Relaxed point defects in CaMgPb2O6 (R3)

Each is one defect in a periodic cell, named by the atoms that it adds and removes. Nearby atoms may have rearranged, and its site needn't be the most stable one. Unless it was free, the lattice is the bulk crystal's, which may come from another functional.

One Mg vacancy (Ca8Mg7O48Pb16), relaxed in r2SCAN:
79
Lattice="5.5954 9.6914 0 0 -19.3829 0 0 6.461 -9.7544" pbc="T T T"
Ca 2.701 -4.922 -9.562
Ca 0.014 -9.505 -9.522
Ca 5.587 9.72 -9.497
Ca 2.885 4.761 -9.398
O 0.344 -4.734 -9.298
O 1.158 -11.391 -8.74
O 1.035 -7.67 -8.663
O 4.045 -6.575 -8.704
O 3.688 -2.978 -8.731
O 1.218 -1.736 -8.733
O 3.475 -0.212 -8.7
O 0.914 1.937 -8.7
O 0.716 4.671 -8.708
O 3.621 6.821 -8.709
O 3.457 9.529 -8.707
O 3.951 2.964 -8.573
Pb 5.591 -3.226 -7.825
Pb 5.523 6.561 -7.806
Pb 2.857 -8.06 -7.746
Pb 2.739 1.523 -7.694
Pb 2.818 -1.672 -7.147
Pb 5.546 3.089 -7.149
Pb 0.014 3.261 -7.113
Pb 2.734 8.101 -7.134
O 1.702 -3.364 -6.392
O 4.707 4.957 -6.447
O 1.874 -9.53 -6.264
O 1.947 -6.498 -6.317
O 4.677 -4.668 -6.315
O 4.784 -1.729 -6.28
O 1.706 6.386 -6.333
O 4.754 8 -6.311
O 4.533 11.253 -6.282
O 1.887 0.074 -6.237
O 4.513 1.447 -6.224
O 1.969 3.087 -6.234
Mg 2.805 -4.865 -5.383
Mg 2.788 4.825 -5.389
Mg 0.02 -9.742 -5.325
Mg 5.578 9.678 -5.334
Ca 5.585 6.398 -4.667
Ca 0.024 -12.938 -4.576
Ca 2.777 -8.074 -4.576
Ca 2.853 1.585 -4.506
O 3.469 6.259 -3.983
O 4.027 -9.827 -3.855
O 0.625 -8.238 -3.851
O 3.733 -6.135 -3.945
O 0.83 -1.334 -3.871
O 3.771 3.568 -3.891
O 1.249 4.657 -3.892
O 0.924 -10.974 -3.812
O 1.257 -4.977 -3.833
O 3.463 -3.372 -3.847
O 0.686 1.39 -3.818
O 4.049 -0.245 -3.649
Pb 0.006 -16.175 -2.958
Pb 2.865 -11.346 -2.983
Pb 2.654 -1.651 -2.959
Pb 0.019 -6.433 -2.896
Pb 2.84 -4.885 -2.273
Pb 2.813 4.837 -2.296
Pb 0.134 -9.626 -2.195
Pb 5.576 9.701 -2.206
O 2.086 -12.736 -1.545
O 2.134 -9.733 -1.477
O 4.777 -5.066 -1.541
O 1.768 3.146 -1.472
O 4.83 4.785 -1.454
O 4.7 -7.923 -1.42
O 1.741 -6.554 -1.445
O 1.984 -3.069 -1.404
O 2.037 -0.156 -1.43
O 4.674 1.797 -1.429
O 4.59 7.999 -1.427
O 5.056 -1.42 -0.667
Mg 2.853 -8.076 -0.469
Mg 0.023 -3.209 -0.455
Mg 2.788 1.616 -0.475
